Relaxed structures: Ag3Al on amorphous HfO2

The learned potential PET-MAD made the oxide and the electrode by melting and quenching. DFT then relaxed the atoms toward forces of 0.1 eV/Å.

A periodic stack of oxide and electrode (Ag53Al18Hf42O84), relaxed in r2SCAN:
197
Lattice="10.5 0 0 0 10.5 0 0 0 27.1412" pbc="T T T"
Hf 5.711 3.506 0.089
Hf 0.683 1.011 0.231
Hf 1.952 4.283 0.224
O 7.481 4.834 0.565
Hf 9.993 8.178 0.648
Hf 7.431 0.67 0.725
O 9.299 1.543 0.92
O 5.572 1.663 1.094
O 0.876 9.673 1.129
O 10.178 4.427 1.156
O 8.635 9.484 1.341
O 1.086 7.265 1.613
O 6.449 6.894 1.763
O 3.606 9.075 1.841
O 6.297 9.736 1.879
O 1.081 2.023 2.011
O 5.275 4.269 1.968
O 2.086 4.955 2.045
O 9.17 6.999 2.114
O 7.513 2.88 2.336
Hf 9.534 2.833 2.59
Hf 7.069 5.054 2.66
Hf 0.394 5.698 2.79
Hf 7.635 8.277 2.781
Hf 1.863 8.726 2.831
O 3.698 1.027 2.999
Hf 5.256 2.525 3.017
Hf 4.905 9.919 3.296
O 9.005 4.7 3.514
O 1.098 10.364 3.737
Hf 1.989 1.883 3.764
O 0.711 3.6 3.98
O 6.112 1.023 4.102
O 9.062 1.582 4.108
O 7.372 6.48 4.157
O 1.001 7.312 4.182
O 3.671 3.11 4.258
O 3.463 8.821 4.339
O 8.802 9.091 4.287
O 6.168 8.72 4.387
O 6.366 3.815 4.457
Hf 10.057 0.042 5.06
Hf 7.376 2.035 5.405
O 4.629 5.891 5.394
Hf 8.391 5.402 5.498
O 0.94 1.605 5.59
O 10.41 5.476 5.731
Hf 4.272 7.73 5.833
Hf 4.358 4.032 5.893
Hf 7.482 8.811 5.998
O 8.737 3.437 6.068
Hf 0.545 3.536 6.082
O 8.09 0.261 6.224
Hf 0.613 7.372 6.192
O 2.417 4.012 6.42
O 8.693 7.231 6.413
O 0.184 9.271 6.453
O 5.688 2.469 6.562
O 2.514 7.459 6.725
O 5.754 8.469 6.926
Al 5.552 2.43 8.338
Ag 0.997 9.611 8.739
Ag 3.338 3.613 8.942
Ag 0.156 4.221 8.909
Al 5.678 5.202 8.891
Ag 3.193 6.431 8.871
Ag 9.699 1.302 8.991
Ag 8.334 6.104 9.035
Ag 7.835 3.328 9.298
Ag 3.708 0.832 9.514
Ag 6.871 0.609 9.593
Ag 8.76 8.895 9.637
Ag 6.008 7.777 9.736
Al 0.413 7.033 9.794
Ag 1.407 2.064 10.55
Ag 2.903 8.66 10.577
Ag 1.896 4.979 11.002
Al 5.069 9.921 11.199
Ag 6.883 4.94 11.338
Ag 0.392 9.686 11.421
Ag 4.38 6.249 11.49
Ag 9.827 4.214 11.551
Ag 9.031 6.844 11.721
Ag 9.227 1.549 11.773
Al 7.617 10.007 11.818
Ag 3.876 3.249 11.879
Ag 6.381 2.045 12.295
Ag 1.256 7.186 12.475
Ag 2.863 0.438 12.585
Ag 6.511 7.782 12.577
Al 1.434 3.004 13.059
Al 3.621 8.28 13.216
Ag 9.19 8.881 13.529
Al 0.337 0.62 13.586
Ag 8.155 3.77 13.65
Al 5.601 4.569 13.58
Al 2.973 5.309 13.595
Ag 5.498 10.195 13.748
Ag 0.063 5.3 14.23
Ag 7.987 0.877 14.413
Al 7.935 6.316 14.356
Ag 4.221 2.162 14.495
Ag 1.463 9.021 14.503
Ag 5.314 6.919 14.882
Ag 10.162 2.54 15.195
Al 7.233 8.9 15.381
Ag 2.07 3.725 15.576
Ag 2.2 6.566 15.747
Ag 6.503 3.176 15.832
Ag 3.948 9.181 15.802
Ag 2.024 0.905 15.929
Al 9.904 10.271 15.923
Ag 9.736 7.584 15.965
Al 4.358 4.796 16.07
Al 5.93 0.63 16.249
Ag 8.832 4.754 16.459
Ag 7.169 6.958 17.235
Ag 8.435 1.828 17.26
Ag 4.258 2.417 17.414
Ag 1.537 8.695 17.404
Ag 4.211 6.934 17.691
Ag 0.492 6.156 17.95
Al 5.772 8.975 17.867
Ag 8.366 9.514 17.853
Ag 0.225 3.275 18.035
Al 6.665 4.619 17.973
Ag 0.301 0.467 18.324
Ag 3.532 10.373 18.297
Ag 2.743 4.518 18.366
Ag 6.27 0.859 18.843
Al 2.235 2.034 19.155
O 6.503 4.701 19.729
O 10.402 5.904 20.121
Hf 6.466 6.607 20.641
O 4.547 6.794 20.85
O 2.387 1.466 20.856
O 8.785 3.471 20.926
Hf 1.398 10.104 21.047
O 6.906 1.161 21.056
O 9.887 9.516 21.116
Hf 0.036 4.227 21.201
O 8.173 7.586 21.205
O 1.612 8.067 21.185
Hf 6.862 3.25 21.258
Hf 10.179 7.367 21.433
O 6.092 9.152 21.357
O 3.471 9.708 21.388
O 4.789 2.656 21.49
Hf 5.051 0.487 21.86
Hf 7.919 9.644 22.025
O 2.075 4.67 22.051
Hf 3.484 7.827 22.076
O 6.596 5.363 22.192
Hf 2.894 2.826 22.265
O 0.625 2.561 22.374
O 10.248 5.587 22.738
O 1.213 10.353 23.061
O 8.767 0.676 23.26
O 7.012 3.132 23.255
O 3.736 1.252 23.363
O 10.265 7.995 23.418
O 6.296 0.198 23.461
O 2.243 7.144 23.742
Hf 10.467 1.394 23.833
O 4.145 5.411 23.78
O 4.445 8.463 23.765
O 7.838 8.543 23.772
Hf 1.569 5.17 24.014
Hf 6.073 4.865 24.087
O 2.359 3.218 24.304
Hf 7.359 1.683 24.631
Hf 1.151 8.901 24.579
Hf 9.102 6.904 24.715
O 6.146 6.914 24.752
Hf 6.159 9.08 24.796
O 9.217 2.577 24.88
O 5.452 2.896 25.142
O 7.853 5.166 25.205
Hf 3.951 6.863 25.201
Hf 3.688 1.886 25.314
O 10.367 5.237 25.322
O 0.331 0.129 25.489
O 4.822 0.162 25.672
O 2.424 5.625 25.941
O 0.083 7.824 25.867
O 2.688 8.526 25.902
O 7.369 10.478 25.992
O 5.167 5.305 26.303
Hf 9.185 3.931 26.424
O 0.686 2.901 26.525
O 8.292 7.564 26.475
O 7.449 2.528 26.579
O 5.197 8.172 26.57
O 2.633 0.798 26.753
Hf 6.638 6.563 26.915
O 3.598 3.218 27.013
Hf 3.78 9.651 27.054

A periodic stack of oxide and electrode (Ag53Al18Hf42O84), relaxed in r2SCAN:
197
Lattice="10.5 0 0 0 10.5 0 0 0 26.6166" pbc="T T T"
O 6.453 1.19 0.083
O 2.96 4.094 0.101
O 9.175 0.417 0.248
Hf 2.341 2.097 0.321
O 1.076 6.117 0.479
Hf 4.901 0.067 0.714
Hf 5.992 3.086 0.725
O 7.969 3.646 0.677
Hf 5.38 7.229 0.66
O 0.927 8.678 1.014
O 3.769 8.83 0.971
O 3.571 6.405 1.116
O 6.412 9.053 1.137
O 9.256 5.672 1.31
O 4.198 2.034 1.374
O 8.996 8.464 1.411
O 1.7 0.682 1.694
Hf 9.96 3.801 1.753
Hf 10.172 10.22 1.829
O 6.833 6.471 1.9
O 1.525 3.261 2.007
Hf 10.498 7.078 2.088
O 5.086 4.35 2.233
Hf 3.117 4.7 2.209
O 9.88 1.849 2.462
O 6.603 2.427 2.718
O 4.88 0.072 2.751
Hf 7.408 8.391 2.889
O 8.279 10.34 2.866
O 0.372 5.192 3.231
O 1.793 7.717 3.245
Hf 3.407 9.151 3.209
Hf 6.718 4.813 3.429
O 5.093 8.064 3.425
Hf 1.543 1.707 3.502
O 8.591 3.856 3.692
O 9.11 7.429 3.677
Hf 8.22 1.61 3.775
Hf 4.896 1.862 3.84
O 3.16 3.085 3.822
O 0.476 10.309 3.845
O 3.242 5.636 3.942
O 3.062 0.48 4.311
O 6.841 6.42 4.563
O 5.522 3.944 4.778
O 6.5 1.189 4.936
O 0.395 2.531 4.882
O 7.229 8.898 4.888
Hf 10.37 4.384 5.034
Hf 2.112 6.939 5.119
O 3.278 8.625 5.244
O 8.913 0.674 5.475
Hf 5.345 7.747 5.484
Hf 3.693 4.245 5.583
Hf 8.553 7.333 5.66
O 0.306 7.875 5.651
O 1.609 5.012 5.786
Hf 0.006 9.901 5.754
O 4.03 2.107 5.964
O 4.043 6.284 6.148
O 9.134 5.49 6.228
O 5.268 9.691 6.318
Hf 7.211 10.435 6.422
Hf 3.554 0.262 6.469
O 1.51 0.143 6.812
O 6.803 7.329 6.894
O 8.87 9.024 6.859
Ag 7.362 2.832 7.379
Al 8.925 4.789 7.947
Ag 3.35 6.993 8.318
Ag 0.066 2.774 8.581
Ag 3.526 4.135 8.592
Al 6.876 7.175 8.636
Al 0.947 0.156 8.705
Al 9.139 9.051 8.741
Ag 5.367 1.589 8.754
Ag 0.889 5.358 8.955
Ag 8.485 1.012 9.071
Ag 6.457 4.706 9.159
Ag 3.581 9.627 9.399
Ag 1.126 8.163 9.526
Ag 6.537 9.58 9.56
Ag 2.749 1.782 9.796
Ag 9.038 6.717 9.928
Ag 5.164 7.132 10.529
Al 2.675 6.136 10.707
Ag 9.273 4.111 10.947
Al 10.326 1.608 10.979
Ag 6.826 2.659 11.112
Ag 4.535 4.342 11.172
Al 4.826 0.786 11.294
Ag 1.579 3.807 11.319
Ag 10.147 9.491 11.505
Al 7.828 0.241 11.576
Al 2.068 0.08 11.708
Al 7.079 5.424 11.671
Ag 0.443 6.742 12.131
Ag 3.038 8.169 12.225
Ag 5.777 9.167 12.33
Ag 8.168 7.814 12.56
Ag 3.375 2.372 12.879
Al 8.453 2.647 13.191
Ag 0.648 1.571 13.442
Ag 3.014 5.413 13.353
Al 5.593 3.886 13.509
Ag 5.526 6.656 13.519
Ag 6.262 1.206 13.622
Ag 10.441 4.351 13.591
Ag 3.726 10.3 13.961
Ag 1.054 9.11 14.083
Ag 8.899 10.302 14.078
Ag 7.989 5.516 14.162
Al 1.062 6.567 14.772
Al 3.546 7.763 15.009
Ag 6.404 8.879 15.022
Ag 2.032 3.612 15.217
Ag 9.155 7.733 15.361
Ag 4.386 2.09 15.521
Al 9.709 2.214 15.598
Ag 7.058 3.336 15.556
Ag 1.766 0.743 15.849
Ag 4.709 4.981 15.799
Ag 10.087 5.037 16.349
Ag 7.387 0.681 16.376
Ag 4.357 9.932 16.769
Ag 9.936 10.012 16.931
Ag 2.289 5.875 17.064
Ag 7.57 5.919 17.128
Ag 1.863 8.608 17.058
Ag 4.966 7.247 17.346
Ag 0.818 2.822 17.587
Ag 7.457 8.67 17.636
Ag 8.48 3.08 17.9
Al 10.155 7.329 17.918
Ag 3.494 3.538 17.964
Al 2.728 0.989 18.225
Ag 5.463 1.562 18.231
Al 6.036 4.142 18.239
O 9.856 6.826 19.628
O 2.234 0.838 19.945
O 6.242 4.805 19.905
Hf 7.699 6.362 20.161
O 7.114 8.181 20.22
Hf 0.82 2.334 20.4
O 5 10.252 20.627
O 1.193 4.271 20.74
O 9.506 2.054 20.931
Hf 0.448 6.152 21.283
Hf 3.689 0.969 21.363
O 4.114 3.098 21.383
O 9.001 5.637 21.624
Hf 6.442 9.379 21.663
O 8.467 10.088 21.75
Hf 5.752 4.287 21.769
O 2.463 6.247 21.861
O 6.504 6.154 21.974
O 1.833 2.118 22.188
O 2.553 9.765 22.319
O 7.375 3.356 22.376
Hf 2.522 4.107 22.434
Hf 8.383 1.484 22.482
O 0.453 7.831 22.494
O 6.403 0.848 22.598
O 4.823 8.19 22.743
Hf 2.803 7.889 23.04
O 0.482 4.954 23.182
O 4.418 4.972 23.215
Hf 9.528 9.054 23.209
O 7.515 8.356 23.259
O 4.005 1.091 23.4
Hf 8.812 4.657 23.368
O 10.437 0.352 23.581
O 9.36 2.812 23.852
Hf 6.17 7.059 23.867
Hf 2.26 0.339 24.077
O 2.436 3.689 24.402
O 7.163 5.3 24.374
O 7.97 0.687 24.571
Hf 5.714 1.086 24.55
O 2.264 6.408 24.797
O 2.364 8.954 24.806
O 9.352 8.759 25.119
Hf 4.209 4.775 25.222
O 9.494 5.403 25.196
Hf 9.804 1.503 25.298
O 5.324 3.019 25.269
Hf 0.972 4.929 25.304
O 4.642 6.909 25.312
O 5.792 9.727 25.322
O 1.197 1.049 25.632
O 3.639 0.801 25.838
O 7.104 7.425 25.901
Hf 7.787 9.487 26.091
O 0.177 3.215 26.437
Hf 7.874 5.589 26.439
Hf 2.314 7.691 26.527
O 5.807 5.098 26.587

A periodic stack of oxide and electrode (Ag53Al18Hf42O84), relaxed in r2SCAN:
197
Lattice="10.5 0 0 0 10.5 0 0 0 26.9936" pbc="T T T"
O 4.383 9.367 0.05
O 5.051 3.643 0.089
Hf 0.801 0.425 0.322
O 0.194 9.023 0.334
O 9 0.517 0.619
Hf 4.36 5.6 0.591
O 6.626 5.49 0.687
O 8.88 7.306 0.743
O 2.609 7.39 0.677
O 6.967 9.107 0.704
Hf 7.516 3.729 0.823
Hf 3.501 2.741 1.211
Hf 0.549 7.257 1.249
O 5.166 1.259 1.279
O 1.574 3.427 1.743
O 9.456 3.385 1.742
O 4.985 7.209 1.721
Hf 7.033 7.287 1.66
O 2.183 9.978 1.745
Hf 3.818 8.868 2.003
O 0.447 1.007 2.27
O 3.974 4.562 2.254
Hf 8.966 1.358 2.545
O 7.2 2.694 2.557
O 0.065 5.841 2.608
O 0.08 8.321 3.077
O 7.419 0.255 3.201
O 3.758 2.208 3.16
Hf 5.665 1.414 3.282
Hf 0.414 3.955 3.41
O 7.219 5.58 3.375
O 6.963 8.124 3.395
O 4.671 10.026 3.4
Hf 1.082 10.004 3.523
O 2.759 8.306 3.767
O 9.374 2.578 4.22
Hf 3.617 4.025 4.24
O 1.996 5.261 4.223
O 9.742 0.09 4.348
Hf 9.925 6.866 4.452
O 1.71 2.865 4.624
O 5.712 3.161 4.585
Hf 7.749 3.984 4.605
O 9.601 4.923 4.796
O 4.461 5.916 4.877
Hf 6.37 6.688 4.91
Hf 7.482 9.537 4.864
O 2.231 0.155 5.066
Hf 2.67 6.966 5.228
O 5.926 0.625 5.277
O 8.38 7.7 5.336
Hf 4.175 9.779 5.474
O 5.861 8.556 5.662
O 0.767 7.224 5.784
Hf 9.31 1.394 5.972
O 7.078 5.24 6.032
Hf 2.241 1.829 6.234
O 7.667 2.576 6.22
O 3.767 3.251 6.199
Hf 5.537 2.235 6.502
O 3.39 8.291 6.496
O 8.305 10.318 6.529
O 4 0.809 6.834
O 0.425 1.753 6.991
Ag 0.115 6.699 8.215
Ag 8.631 8.89 8.223
Ag 7.598 5.727 8.321
Ag 4.728 5.546 8.866
Ag 2.65 7.624 8.865
Ag 5.963 8.116 8.886
Ag 7.6 2.819 9.025
Ag 2.151 4.725 9.338
Ag 4.852 2.823 9.357
Ag 6.168 0.393 9.453
Ag 2.695 10.47 9.484
Ag 0.784 2.146 9.552
Al 0.493 9.06 9.677
Ag 9.768 4.595 9.817
Ag 8.951 0.387 10.13
Al 8.779 7.277 10.104
Al 6.325 6.128 10.846
Al 3.002 2.133 11.138
Ag 4.254 7.715 11.136
Ag 0.706 6.657 11.298
Ag 6.87 8.983 11.472
Al 4.368 10.291 11.513
Ag 8.767 2.732 11.55
Ag 4.434 4.421 11.738
Ag 5.878 1.893 12.033
Ag 1.641 4.088 12.101
Ag 9.744 9.022 12.055
Ag 0.652 1.153 12.239
Ag 2.026 9.043 12.25
Ag 8.182 6.686 12.575
Al 8.114 0.513 12.821
Al 6.932 4.349 12.83
Al 2.802 6.401 12.943
Al 9.817 4.766 13.055
Al 5.612 7.314 13.445
Ag 3.232 1.119 13.637
Ag 5.652 10.066 13.805
Ag 0.133 7.195 14.094
Al 8.121 8.765 14.239
Ag 8.606 2.742 14.321
Al 4.644 4.937 14.357
Ag 0.966 2.756 14.622
Ag 10.183 10.433 14.576
Ag 5.737 2.567 14.737
Ag 3.449 8.514 14.716
Ag 7.21 5.764 15.156
Ag 2.212 5.533 15.343
Ag 7.468 0.533 15.766
Al 3.384 2.941 15.796
Ag 9.845 4.843 15.761
Ag 6.196 8.352 16.016
Al 4.727 0.44 16.105
Ag 1.99 0.477 16.083
Al 9.031 7.406 16.387
Ag 1.233 8.193 16.408
Al 9.741 1.859 16.572
Ag 7.413 3.16 16.97
Ag 5.153 4.795 17.003
Ag 9.535 9.746 17.262
Ag 1.665 3.795 17.587
Ag 3.666 9.053 17.582
Al 7.685 5.604 17.949
Ag 3.045 6.373 17.898
Ag 0.099 6.233 18.131
Ag 3.78 1.758 18.205
Ag 6.177 9.997 18.367
Ag 0.707 1.247 18.495
Ag 9.606 3.71 18.635
Ag 5.697 7.198 18.643
Ag 8.341 1.124 18.908
Al 8.115 8.261 18.906
O 1.344 10.411 20.219
O 3.419 4.801 20.282
O 1.159 6.881 20.274
O 3.904 1.611 20.526
O 9.022 8.127 20.534
Hf 1.556 4.932 20.572
Hf 0.591 8.672 20.964
O 7.554 1.194 21.23
O 1.136 2.916 21.155
Hf 4.955 5.489 21.303
O 4.587 7.49 21.264
O 5.979 3.607 21.417
Hf 2.19 1.202 21.457
Hf 7.894 9.722 21.61
Hf 5.595 1.562 21.719
O 9.32 4.511 21.762
O 5.832 9.995 21.878
Hf 8.848 6.6 22.122
O 6.845 5.817 22.196
Hf 4.155 9.024 22.37
O 2.064 9.197 22.379
O 9.845 9.859 22.388
O 1.647 4.989 22.622
O 0.052 7.463 22.629
Hf 7.519 3.897 22.825
O 3.763 0.71 22.88
O 7.528 8.068 22.865
Hf 0.293 3.448 23.039
O 4.309 5.623 23.166
O 1.358 1.685 23.387
O 6.383 2.228 23.512
O 9.017 2.682 23.787
O 8.763 5.609 23.896
Hf 0.488 8.954 24.019
Hf 6.116 6.76 24.059
O 4.709 8.385 24.141
O 3.601 3.25 24.491
O 6.478 4.659 24.508
Hf 2.664 5.241 24.473
Hf 2.875 1.284 24.721
O 1.952 7.188 24.661
O 0.933 4.118 24.852
Hf 5.474 3.025 25.147
O 9.702 7.9 25.138
O 2.167 9.841 25.18
O 10.072 10.422 25.261
O 4.8 1.054 25.38
O 7.513 10.413 25.432
Hf 8.831 1.561 25.459
O 4.39 6.367 25.649
O 7.2 7.267 25.632
Hf 8.888 6.118 25.792
Hf 3.307 8.168 25.758
O 0.038 2.118 26.384
O 8.883 4.167 26.387
O 7.087 2.223 26.451
Hf 8.728 9.124 26.506
O 2.667 4.621 26.716
Hf 5.944 0.161 26.778
O 2.498 1.594 26.79
O 0.248 5.934 26.77
Hf 0.625 3.961 26.969

A periodic stack of oxide and electrode (Ag53Al18Hf42O84), relaxed in r2SCAN:
197
Lattice="10.5 0 0 0 10.5 0 0 0 26.6883" pbc="T T T"
Hf 8.274 4.688 0.021
Hf 3.024 4.28 0.065
Hf 3.217 9.266 0.112
Hf 0.583 1.721 0.156
Hf 8.25 9.549 0.2
Hf 5.493 6.703 0.422
O 9.779 8.123 0.608
O 1.89 0.316 0.715
O 4.607 2.973 0.828
O 6.756 8.409 1.049
O 6.933 0.66 1.137
O 1.539 5.486 1.13
O 4.398 0.183 1.152
O 1.753 8.065 1.248
O 6.853 5.448 1.393
O 1.939 2.876 1.555
O 4.133 5.423 1.638
O 4.225 8.015 1.583
O 9.389 5.042 1.681
O 10.022 2.354 1.784
O 9.168 10.114 2.002
Hf 5.332 3.845 2.521
Hf 0.515 4.117 2.506
Hf 5.77 9.602 2.494
Hf 2.804 0.993 2.626
Hf 8.336 1.449 2.572
Hf 2.786 6.773 2.56
Hf 10.405 8.587 2.595
O 7.247 3.212 2.678
O 1.328 10.028 3.139
Hf 7.995 5.335 3.342
O 8.821 7.207 3.421
O 4.109 2.627 3.501
O 0.927 6.995 3.524
O 2.153 4.794 3.621
O 4.083 10.234 3.615
O 7.076 0.209 3.67
O 5.874 5.291 3.837
O 5.859 8.362 4.012
O 9.627 4.194 4.11
O 1.904 1.698 4.339
O 9.233 1.453 4.377
O 3.284 7.293 4.424
O 9.806 9.283 4.718
Hf 1.018 10.491 5.129
Hf 3.149 3.179 5.292
Hf 1.761 5.964 5.274
Hf 4.444 8.93 5.3
Hf 7.957 0.073 5.45
O 7.71 5.876 5.41
Hf 9.017 7.432 5.473
O 5.409 3.467 5.807
Hf 9.878 2.92 5.882
O 1.197 3.897 5.867
O 3.54 5.127 5.889
Hf 5.618 5.501 5.864
O 2.523 9.55 5.924
O 5.852 10.479 6.014
O 0.152 6.699 6.198
O 7.769 1.803 6.407
O 0.141 1.198 6.464
O 5.1 7.392 6.579
O 8.134 8.825 6.67
O 3.572 1.909 6.775
Hf 5.785 1.808 6.853
Ag 2.789 9.246 8.275
Al 4.808 7.249 8.393
Al 3.195 1.471 8.482
Ag 10.407 6.145 8.548
Al 8.236 8.645 8.485
Ag 10.423 1.099 8.737
Ag 9.232 3.682 8.779
Ag 6.962 5.59 8.851
Ag 5.456 0.174 9.17
Ag 4.371 4.446 9.155
Ag 6.691 2.69 9.525
Ag 0.106 8.871 9.55
Ag 2.433 6.715 9.58
Ag 1.608 3.307 9.725
Ag 8.219 0.1 10.241
Ag 6.491 8.316 10.227
Ag 1.887 0.372 10.479
Al 3.931 8.939 10.533
Ag 8.882 6.89 10.66
Ag 4.125 2.085 10.882
Al 9.954 1.994 11.128
Ag 4.912 6.379 11.104
Al 0.61 5.445 11.201
Al 5.868 4.016 11.676
Ag 8.655 4.238 11.718
Al 1.578 8.263 11.683
Ag 3.062 4.52 11.838
Al 7.436 1.799 12.055
Ag 5.645 10.482 12.056
Al 7.252 6.334 12.609
Ag 0.073 10.288 12.6
Ag 1.627 2.315 12.724
Ag 7.926 8.969 12.657
Al 3.054 0.122 12.807
Ag 4.137 8.145 13.034
Ag 10.094 7.329 13.162
Al 2.195 6.322 13.48
Ag 4.503 2.364 13.651
Ag 9.509 2.21 13.81
Ag 0.221 4.637 13.754
Ag 4.923 5.474 13.802
Ag 7.043 3.533 14.027
Ag 7.484 0.51 14.51
Ag 1.795 8.944 14.538
Ag 6.398 7.694 14.839
Ag 4.738 10.111 14.888
Ag 8.48 5.783 14.967
Ag 2.727 4.192 15.065
Al 0.044 0.379 15.229
Ag 2.542 1.355 15.445
Ag 9.104 8.585 15.515
Al 3.847 7.22 15.565
Ag 0.875 6.575 15.823
Al 5.728 1.995 15.987
Al 0.526 3.047 16.082
Ag 6.093 4.825 16.25
Ag 8.388 2.773 16.399
Ag 6.689 9.687 16.861
Ag 9.613 5.142 17.51
Ag 2.458 8.391 17.457
Ag 9.23 0.045 17.552
Al 1.438 0.28 17.59
Ag 4.196 0.399 17.559
Ag 7.6 7.079 17.572
Ag 1.929 4.783 17.77
Ag 4.327 3.215 17.898
Al 10.336 7.901 17.946
Ag 4.322 6.172 18.014
Ag 6.846 1.611 18.376
Ag 10.096 2.614 18.594
Ag 6.634 4.756 18.88
O 1.544 0.768 19.341
O 10.487 7.742 19.772
Hf 1.174 9.388 20.238
O 3.453 3.286 20.341
O 4.883 0.361 20.437
Hf 3.171 1.369 20.449
O 3.078 8.887 20.449
O 6.864 8.536 20.617
O 7.557 0.86 20.689
O 8.813 5.509 20.805
O 6.745 3.4 20.879
O 9.914 2.667 20.99
Hf 3.654 5.15 21.04
O 4.961 6.795 21.078
O 10.031 10.295 21.075
O 1.814 5.678 21.312
Hf 7.019 6.659 21.275
Hf 4.858 8.908 21.252
Hf 0.04 6.572 21.458
Hf 6.051 1.668 21.708
Hf 8.188 9.798 21.668
O 1.903 0.346 21.837
Hf 8.44 3.791 21.797
Hf 0.075 1.383 22.344
O 8.768 7.695 22.269
O 0.977 8.242 22.266
O 4.08 1.725 22.413
O 6.273 10.212 22.628
O 4.48 4.684 22.824
O 7.333 5.24 22.983
O 1.517 2.937 23.105
O 4.018 8.98 23.13
O 10.07 5.571 23.224
O 6.407 7.56 23.221
O 8.929 0.463 23.274
O 6.859 2.612 23.383
O 9.454 2.927 23.485
Hf 2.078 9.266 23.498
Hf 2.989 1.831 24.062
Hf 8.276 6.773 24.102
O 1.359 0.498 24.271
Hf 5.715 4.368 24.284
Hf 5.881 9.132 24.344
Hf 0.486 4.161 24.363
Hf 8.297 1.793 24.779
O 4.566 2.767 24.976
O 7.865 8.498 25.114
O 3.962 0.237 25.295
O 6.788 0.336 25.298
O 1.75 5.416 25.347
O 1.851 8.349 25.337
O 6.971 5.807 25.493
O 1.925 2.833 25.671
O 9.549 6.004 25.672
O 4.536 5.308 25.823
O 4.784 8.212 25.807
O 9.812 3.328 25.907
O 7.122 3.072 26.007
O 9.426 0.677 26.135
Hf 5.392 1.415 26.439
Hf 0.778 6.933 26.444
